Relaxed structures: C2/c Cu6Sn5(100) on F-43m InP(110)

1 cell of Cu6Sn5(100) on 3 of InP(110), with [010] along [1-1-2]; the film is strained by +3.8% and −0.4% in the plane and −1.2% along its normal. The learned potential PET-MAD placed the film on the substrate, for up to three pairs of terminations. DFT then relaxed up to 6 Å on each side of the interface, with the rest of the substrate held and the rest of the film rigid, and the same atoms of each slab alone.

The interface (36 Cu, 33 In, 33 P and 30 Sn atoms), relaxed in r2SCAN+rVV10:
132
Lattice="4.162 5.886 0 -8.3241 5.886 0 0 0 51.2" pbc="T T F"
P -2.083 4.235 6.755
P 2.079 4.235 6.755
P -2.083 10.121 6.755
In -4.165 5.468 7.416
In -0.003 5.468 7.416
In -4.165 11.354 7.416
In -2.078 2.93 8.975
In -6.24 8.816 8.975
In -2.078 8.816 8.975
P 0.002 1.466 9.075
P -4.16 7.352 9.075
P 0.002 7.352 9.075
P -2.08 4.383 11.109
P 2.082 4.383 11.109
P -2.08 10.269 11.109
In -4.16 5.865 11.169
In 0.002 5.865 11.169
In -4.16 11.752 11.169
P 0 1.472 13.215
In -2.081 2.943 13.215
In 2.081 2.943 13.215
P -4.162 7.357 13.215
P 0 7.357 13.215
In -2.081 8.829 13.215
In 0 0 15.296
P -6.243 4.414 15.296
P -2.081 4.415 15.296
P 2.081 4.415 15.296
In -4.162 5.886 15.296
In 0 5.886 15.296
P 0 1.472 17.377
In -2.081 2.943 17.377
In 2.081 2.943 17.377
P -4.162 7.357 17.377
P 0 7.357 17.377
In -2.081 8.829 17.377
In 0 0 19.458
P -6.243 4.414 19.458
P -2.081 4.415 19.458
P 2.081 4.415 19.458
In -4.162 5.886 19.458
In 0 5.886 19.458
P 0 1.472 21.539
In -2.081 2.943 21.539
In 2.081 2.943 21.539
P -4.162 7.357 21.539
P 0 7.357 21.539
In -2.081 8.829 21.539
P 2.102 4.433 23.601
In -8.304 5.902 23.628
In -4.156 5.869 23.613
In -0.013 5.851 23.574
P -2.087 10.295 23.609
P -2.084 4.375 23.671
P -0.012 7.388 25.585
P 0.045 1.491 25.705
P -4.184 7.309 25.718
In -6.226 8.841 25.663
In -2.129 8.828 25.689
In -2.054 2.914 25.803
In -0.166 5.866 27.566
P 2.238 4.573 27.673
In -4.123 5.67 27.676
In -8.079 6.09 27.907
P -2.102 10.148 27.851
P -2.031 4.248 27.994
Cu 1.496 5.808 29.536
Cu -2.707 8.7 29.468
Sn -0.096 8.073 29.611
Sn -5.416 9.108 29.734
Sn -0.818 1.576 30.302
Cu -2.239 3.846 30.31
Sn -3.84 6.471 30.381
Cu -6.569 6.915 30.601
Sn -0.172 5.402 31.501
Sn -3.03 10.314 31.549
Cu 2.555 5.11 31.635
Cu -1.859 7.792 31.618
Cu -1.176 3.136 32.529
Sn -4.018 3.381 32.543
Cu -2.584 5.525 32.571
Cu -5.308 6.09 32.585
Cu 0.169 0.748 32.66
Sn 1.708 2.863 32.689
Sn 1.927 6.777 33.708
Cu -0.756 7.011 33.702
Cu -4.677 10.245 33.74
Sn -3.537 7.767 33.756
Cu -0.019 2.327 34.644
Cu -4.208 5.236 34.648
Sn -1.435 4.66 34.86
Sn -6.879 5.801 34.86
Sn 1.817 4.06 35.642
Sn -1.061 8.804 35.642
Cu 0.402 6.394 35.856
Cu -3.736 9.369 35.854
Cu 1.136 1.689 36.835
Sn -1.57 1.986 36.792
Cu -3.217 4.354 36.835
Sn -4.391 6.808 36.795
Cu 1.577 5.586 37.922
Sn -1.324 5.899 37.923
Cu 0.183 8.027 37.925
Cu -2.585 8.53 37.923
Cu -5.35 9.03 37.92
Sn -3.841 11.156 37.922
Cu -2.143 3.595 39.009
Cu -6.115 6.819 39.011
Sn 0.566 3.303 39.055
Sn -4.938 4.363 39.053
Cu 2.683 4.753 39.977
Cu -1.43 7.763 39.978
Sn 1.363 7.129 40.228
Sn -4.111 8.216 40.227
Sn 0.378 0.559 40.905
Sn -2.405 5.449 40.904
Cu -0.973 2.974 41.189
Cu -5.135 5.916 41.191
Cu -0.414 6.866 42.092
Cu -4.449 9.978 42.093
Sn 1.248 4.26 42.247
Sn -1.446 9.285 42.249
Cu 0.19 1.918 43.181
Cu -1.214 4.701 43.161
Cu -3.752 5.176 43.18
Cu -6.843 5.574 43.164
Sn -5.23 7.587 43.349
Sn -2.573 2.509 43.352
Cu 0.745 6.062 44.085
Cu -3.31 9.159 44.093
Sn 3.323 5.536 44.442
Sn -1.952 6.904 44.439

The strained slab of C2/c Cu6Sn5(100) alone (36 Cu and 30 Sn atoms), relaxed in r2SCAN+rVV10:
66
Lattice="4.162 5.886 0 -8.3241 5.886 0 0 0 28" pbc="T T F"
Sn -0.217 8.134 6.529
Sn -5.577 9.381 6.528
Cu 1.474 6.009 6.637
Cu -3.011 8.497 6.637
Sn -0.734 1.732 7.207
Sn -3.875 6.118 7.208
Cu -2.432 3.86 7.64
Cu -6.448 7.007 7.638
Sn -0.284 5.446 8.408
Sn -3.064 10.34 8.411
Cu 2.526 5.178 8.671
Cu -1.878 7.781 8.672
Sn 1.763 2.855 9.624
Cu -1.099 3.113 9.584
Sn -4.105 3.392 9.626
Cu -5.298 6.004 9.586
Cu 0.19 0.742 9.656
Cu -2.634 5.575 9.659
Sn 1.944 6.778 10.733
Cu -0.749 6.982 10.744
Sn -3.578 7.798 10.735
Cu -4.671 10.271 10.747
Cu 0 2.322 11.665
Cu -4.189 5.231 11.669
Sn -1.416 4.655 11.881
Sn -6.86 5.796 11.881
Sn 1.836 4.055 12.663
Sn -1.042 8.799 12.663
Cu 0.421 6.389 12.877
Cu -3.717 9.364 12.875
Sn -1.551 1.981 13.813
Sn -4.372 6.803 13.816
Cu 1.155 1.684 13.856
Cu -3.198 4.348 13.856
Cu 1.596 5.581 14.942
Sn -1.305 5.894 14.944
Cu 0.202 8.022 14.946
Cu -2.566 8.525 14.943
Cu -5.331 9.025 14.941
Sn -3.822 11.151 14.942
Cu -2.124 3.59 16.03
Cu -6.096 6.814 16.032
Sn 0.585 3.298 16.076
Sn -4.919 4.358 16.074
Cu 2.702 4.748 16.998
Cu -1.411 7.758 17
Sn 1.382 7.123 17.25
Sn -4.092 8.211 17.248
Sn -2.386 5.443 17.924
Sn -7.927 6.44 17.926
Cu -0.954 2.969 18.21
Cu -5.116 5.911 18.212
Cu -0.395 6.861 19.113
Cu -4.43 9.973 19.114
Sn 1.267 4.254 19.267
Sn -1.427 9.28 19.27
Cu 0.209 1.913 20.202
Cu -1.195 4.696 20.183
Cu -3.733 5.171 20.201
Cu -6.824 5.569 20.184
Sn -2.554 2.503 20.372
Sn -5.211 7.582 20.37
Cu 0.764 6.057 21.106
Cu -3.291 9.154 21.114
Sn 3.342 5.531 21.463
Sn -1.933 6.899 21.46

The interface (36 Cu, 33 In, 33 P and 30 Sn atoms), relaxed in r2SCAN+rVV10:
132
Lattice="4.162 5.886 0 -8.3241 5.886 0 0 0 51.2" pbc="T T F"
P -2.083 4.235 6.877
P 2.079 4.235 6.877
P -2.083 10.121 6.877
In -4.165 5.468 7.538
In -0.003 5.468 7.538
In -4.165 11.354 7.538
In -2.078 2.93 9.098
In -6.24 8.816 9.098
In -2.078 8.816 9.098
P 0.002 1.466 9.198
P -4.16 7.352 9.198
P 0.002 7.352 9.198
P -2.08 4.383 11.232
P 2.082 4.383 11.232
P -2.08 10.269 11.232
In -4.16 5.865 11.291
In 0.002 5.865 11.291
In -4.16 11.752 11.291
P 0 1.472 13.338
In -2.081 2.943 13.338
In 2.081 2.943 13.338
P -4.162 7.357 13.338
P 0 7.357 13.338
In -2.081 8.829 13.338
In 0 0 15.419
P -6.243 4.414 15.419
P -2.081 4.415 15.419
P 2.081 4.415 15.419
In -4.162 5.886 15.419
In 0 5.886 15.419
P 0 1.472 17.5
In -2.081 2.943 17.5
In 2.081 2.943 17.5
P -4.162 7.357 17.5
P 0 7.357 17.5
In -2.081 8.829 17.5
In 0 0 19.581
P -6.243 4.414 19.581
P -2.081 4.415 19.581
P 2.081 4.415 19.581
In -4.162 5.886 19.581
In 0 5.886 19.581
P 0 1.472 21.662
In -2.081 2.943 21.662
In 2.081 2.943 21.662
P -4.162 7.357 21.662
P 0 7.357 21.662
In -2.081 8.829 21.662
P -2.047 4.433 23.72
In -4.175 5.825 23.668
In -8.313 5.879 23.745
P 2.086 4.403 23.763
In 0.036 5.907 23.763
P -2.09 10.252 23.782
P -4.181 7.361 25.671
P -0.007 1.455 25.846
In -2.063 2.985 25.804
In 2.071 2.956 25.876
P 0.072 7.365 25.858
In -2.053 8.752 25.877
In -4.382 5.805 27.603
P -1.936 4.633 27.779
In -4.093 11.614 27.82
P 2.079 4.274 28.096
In 0.243 6.097 28.093
P -2.078 10.059 28.053
Cu 1.27 2.723 29.603
Sn -1.422 2.949 29.68
Cu -3.023 5.355 29.749
Sn -4.265 7.843 29.714
Cu -2.276 9.537 30.326
Cu 3.002 4.308 30.531
Cu 1.42 6.741 30.564
Sn -7.744 6.278 30.653
Sn -1.237 7.004 30.661
Cu -3.838 3.22 30.835
Sn 0.64 4.422 31.735
Sn -4.876 5.431 31.746
Cu -2.012 4.672 31.833
Cu -6.004 7.917 31.775
Cu 2.859 5.898 32.568
Cu -1.415 8.799 32.664
Sn -4.041 9.361 32.841
Sn -2.699 2.295 32.974
Sn 0.512 1.699 33.655
Sn -2.347 6.499 33.677
Cu -0.848 4.045 33.908
Cu -5.018 7.016 33.882
Sn -5.689 4.48 34.795
Sn 1.294 5.544 34.792
Cu -0.353 7.911 34.836
Cu -4.324 11.133 34.836
Cu 0.279 3.258 35.922
Sn -2.622 3.571 35.923
Cu -1.115 5.698 35.925
Cu -3.883 6.201 35.923
Cu -6.648 6.702 35.92
Sn -5.139 8.827 35.922
Cu 0.721 7.152 37.01
Cu -3.251 10.376 37.012
Sn -0.732 0.975 37.055
Sn -2.074 7.92 37.053
Cu 1.457 2.451 37.988
Cu -2.732 5.36 37.991
Sn 0.041 4.785 38.204
Sn -5.403 5.925 38.203
Sn -3.748 3.043 38.985
Sn -5.031 10.07 38.986
Cu 1.878 6.519 39.199
Cu -2.26 9.493 39.198
Cu -1.765 4.436 40.123
Cu -5.674 7.736 40.124
Sn -0.06 2.041 40.163
Sn -2.848 6.931 40.165
Cu -2.508 2.191 41.218
Cu -3.812 9.191 41.215
Sn -6.484 5.465 41.3
Cu 2.987 5.678 41.277
Sn 0.104 5.958 41.3
Cu -1.102 8.729 41.277
Cu -0.675 3.616 42.229
Cu -4.542 6.986 42.229
Sn 2.176 3.375 42.52
Sn -3.356 4.372 42.517
Cu -0.023 7.724 43.269
Cu -4.029 10.885 43.27
Sn -1.613 1.167 43.631
Sn -2.545 8.679 43.626
Cu 0.389 2.724 44.233
Cu -3.343 6.276 44.227
Sn -0.785 5.319 44.33
Sn -6.177 6.524 44.331

The strained slab of C2/c Cu6Sn5(100) alone (36 Cu and 30 Sn atoms), relaxed in r2SCAN+rVV10:
66
Lattice="4.162 5.886 0 -8.3241 5.886 0 0 0 28" pbc="T T F"
Sn -1.405 3.319 6.563
Sn -4.495 7.777 6.563
Cu 1.163 2.738 6.914
Cu -3.092 5.55 6.916
Sn -7.954 6.263 7.572
Sn -1.131 7.083 7.571
Cu -3.71 3.23 7.827
Cu 1.724 6.881 7.816
Cu -2.649 9.525 7.817
Cu -5.18 9.979 7.828
Sn 0.7 4.528 8.78
Sn -4.935 5.388 8.78
Cu -1.942 4.728 8.907
Cu -6.005 7.814 8.908
Cu 2.921 5.83 9.778
Cu -1.26 8.746 9.78
Sn -2.633 2.363 10.098
Sn -4.004 9.253 10.099
Sn 0.538 1.689 10.761
Sn -2.311 6.486 10.761
Cu -0.777 4.07 11.024
Cu -4.995 6.931 11.022
Sn -5.637 4.448 11.929
Sn 1.345 5.512 11.925
Cu -0.302 7.88 11.969
Cu -4.272 11.102 11.969
Cu 0.331 3.227 13.055
Sn -2.57 3.539 13.057
Cu -1.064 5.667 13.059
Cu -3.832 6.17 13.056
Cu -6.597 6.67 13.054
Sn -5.088 8.796 13.055
Cu 0.773 7.121 14.143
Cu -3.2 10.345 14.145
Sn -0.68 0.944 14.188
Sn -2.023 7.889 14.186
Cu 1.508 2.42 15.121
Cu -2.681 5.329 15.125
Sn 0.092 4.753 15.337
Sn -5.352 5.894 15.337
Sn -3.696 3.011 16.119
Sn -4.979 10.039 16.119
Cu 1.929 6.487 16.333
Cu -2.209 9.462 16.331
Sn -0.009 2.01 17.296
Cu -1.713 4.404 17.256
Sn -2.796 6.9 17.299
Cu -5.622 7.705 17.257
Cu -3.761 9.159 18.349
Cu -2.457 2.16 18.352
Sn -6.433 5.434 18.434
Cu 3.039 5.647 18.411
Sn 0.156 5.927 18.433
Cu -1.05 8.698 18.41
Cu -0.623 3.585 19.362
Cu -4.49 6.954 19.363
Sn 2.228 3.344 19.654
Sn -3.304 4.341 19.65
Cu 0.028 7.693 20.403
Cu -3.978 10.854 20.404
Sn -1.561 1.136 20.765
Sn -2.493 8.648 20.759
Cu 0.44 2.693 21.366
Cu -3.291 6.245 21.36
Sn -0.734 5.287 21.463
Sn -6.126 6.493 21.465

The interface (36 Cu, 33 In, 33 P and 30 Sn atoms), relaxed in r2SCAN+rVV10:
132
Lattice="4.162 5.886 0 -8.3241 5.886 0 0 0 51.2" pbc="T T F"
P -2.083 4.235 6.766
P 2.079 4.235 6.766
P -2.083 10.121 6.766
In -4.165 5.468 7.427
In -0.003 5.468 7.427
In -4.165 11.354 7.427
In -2.078 2.93 8.986
In -6.24 8.816 8.986
In -2.078 8.816 8.986
P 0.002 1.466 9.086
P -4.16 7.352 9.086
P 0.002 7.352 9.086
P -2.08 4.383 11.12
P 2.082 4.383 11.12
P -2.08 10.269 11.12
In -4.16 5.865 11.18
In 0.002 5.865 11.18
In -4.16 11.752 11.18
P 0 1.472 13.226
In -2.081 2.943 13.226
In 2.081 2.943 13.226
P -4.162 7.357 13.226
P 0 7.357 13.226
In -2.081 8.829 13.226
In 0 0 15.307
P -6.243 4.414 15.307
P -2.081 4.415 15.307
P 2.081 4.415 15.307
In -4.162 5.886 15.307
In 0 5.886 15.307
P 0 1.472 17.388
In -2.081 2.943 17.388
In 2.081 2.943 17.388
P -4.162 7.357 17.388
P 0 7.357 17.388
In -2.081 8.829 17.388
In 0 0 19.469
P -6.243 4.414 19.469
P -2.081 4.415 19.469
P 2.081 4.415 19.469
In -4.162 5.886 19.469
In 0 5.886 19.469
P 0 1.472 21.55
In -2.081 2.943 21.55
In 2.081 2.943 21.55
P -4.162 7.357 21.55
P 0 7.357 21.55
In -2.081 8.829 21.55
P -2.075 4.44 23.592
P 2.081 4.393 23.644
In -4.196 5.868 23.606
In 0.02 5.868 23.597
P -2.103 10.271 23.665
In -4.163 11.768 23.656
In -2.011 2.888 25.587
P 0.011 7.435 25.588
P -4.208 7.334 25.663
P 0.015 1.384 25.817
In 2.042 2.952 25.759
In -2.119 8.812 25.783
P -2.02 4.524 27.571
In -4.319 5.809 27.712
In 0.07 6.087 27.692
P 1.971 4.367 27.881
In 4.081 5.85 28.004
P -2.142 10.089 28.011
Sn -3.905 8.121 29.474
Cu 1.817 2.985 29.645
Sn -1.033 3.317 29.572
Cu -2.257 5.867 29.563
Sn 0.029 7.351 30.302
Cu -1.698 9.602 30.29
Cu -1.478 1.058 30.563
Sn -7.071 6.277 30.586
Sn -4.041 5.364 31.519
Cu -1.06 5.086 31.608
Cu -2.388 7.452 31.571
Cu 0.347 2.634 31.748
Sn 1.738 4.838 31.653
Cu -5.367 8.085 31.701
Cu -0.615 8.93 32.567
Cu -0.429 0.41 32.719
Sn -3.4 9.69 32.696
Sn -2.087 2.842 32.771
Cu -4.095 7.103 33.605
Cu 0.083 4.292 33.696
Sn -1.355 6.606 33.856
Sn -6.766 7.679 33.946
Sn -5.116 4.825 34.625
Sn 1.925 5.966 34.625
Cu 0.509 8.301 34.839
Cu -3.628 11.275 34.837
Cu 1.244 3.596 35.818
Sn -1.463 3.893 35.774
Cu -3.11 6.26 35.818
Sn -4.283 8.715 35.778
Sn 0.428 1.29 36.904
Cu -3.872 4.047 36.908
Cu 3.081 5.051 36.903
Cu 1.685 7.493 36.904
Sn -1.216 7.806 36.906
Cu -2.478 10.436 36.905
Sn 0.674 5.21 38.037
Cu -2.035 5.501 37.992
Sn -4.831 6.269 38.035
Cu -6.008 8.725 37.994
Cu 2.862 6.686 38.97
Cu -1.327 9.595 38.974
Sn -2.716 3.134 39.186
Sn -3.998 10.161 39.186
Sn 0.517 2.506 39.935
Sn -2.326 7.314 39.935
Cu -0.926 4.848 40.151
Cu -5.013 7.896 40.151
Sn -5.546 5.312 41.13
Sn 1.332 6.215 41.131
Cu -0.167 0.119 41.166
Cu -0.304 8.752 41.162
Cu -1.106 6.508 42.114
Cu -6.64 7.514 42.113
Cu 0.222 3.942 42.154
Cu -3.777 7.109 42.152
Sn -2.507 4.26 42.479
Sn -4.985 9.582 42.481
Cu -7.2 5.346 43.238
Cu 0.752 7.764 43.239
Sn -0.778 1.565 43.507
Sn -1.862 8.849 43.505
Cu 1.357 3.074 44.138
Cu -2.579 6.336 44.136
Sn -0.025 5.396 44.441
Sn -5.226 6.879 44.441

The strained slab of C2/c Cu6Sn5(100) alone (36 Cu and 30 Sn atoms), relaxed in r2SCAN+rVV10:
66
Lattice="4.162 5.886 0 -8.3241 5.886 0 0 0 28.8" pbc="T T F"
Sn -0.69 3.759 6.895
Sn -3.944 7.987 6.897
Cu 1.792 2.737 7.211
Cu -2.157 5.982 7.217
Sn -7.244 6.104 7.771
Sn -0.017 7.497 7.769
Cu -1.561 1.306 8.116
Cu -1.924 9.623 8.116
Sn 1.729 4.795 8.902
Sn -4.122 5.363 8.906
Cu 0.301 2.54 9.21
Cu -1.037 5.138 9.191
Cu -2.464 7.457 9.21
Cu -5.364 7.862 9.193
Cu 3.704 6.176 10.143
Cu -0.595 8.921 10.14
Sn -2.109 2.85 10.219
Sn -3.559 9.626 10.223
Cu 0.129 4.246 11.165
Cu -4.133 7.05 11.165
Sn -1.328 6.575 11.397
Sn -6.813 7.649 11.399
Sn -5.121 4.793 12.118
Sn 1.92 5.935 12.119
Cu 0.504 8.269 12.332
Cu -3.634 11.243 12.331
Cu 1.238 3.564 13.312
Sn -1.468 3.861 13.268
Cu -3.115 6.228 13.312
Sn -4.288 8.683 13.271
Sn 0.423 1.258 14.398
Cu -3.877 4.015 14.401
Cu 3.076 5.019 14.396
Cu 1.68 7.461 14.398
Sn -1.222 7.774 14.399
Cu -2.483 10.405 14.399
Sn 0.669 5.178 15.531
Cu -2.041 5.469 15.486
Sn -4.836 6.238 15.529
Cu -6.013 8.694 15.488
Cu 2.857 6.655 16.464
Cu -1.332 9.564 16.467
Sn -2.721 3.102 16.68
Sn -4.003 10.129 16.68
Sn 0.511 2.474 17.428
Sn -2.331 7.282 17.428
Cu -0.931 4.816 17.645
Cu -5.018 7.864 17.645
Sn -5.551 5.28 18.623
Sn 1.327 6.183 18.625
Cu 3.99 5.973 18.659
Cu -0.309 8.721 18.655
Cu 0.217 3.91 19.647
Cu -1.111 6.476 19.607
Cu -3.782 7.078 19.646
Cu -6.645 7.482 19.607
Sn -2.513 4.228 19.972
Sn -4.99 9.55 19.974
Cu -7.205 5.314 20.731
Cu 0.746 7.733 20.732
Sn -0.783 1.533 21.001
Sn -1.868 8.817 20.998
Cu 1.352 3.042 21.631
Cu -2.584 6.304 21.629
Sn -0.031 5.364 21.935
Sn -5.231 6.847 21.934
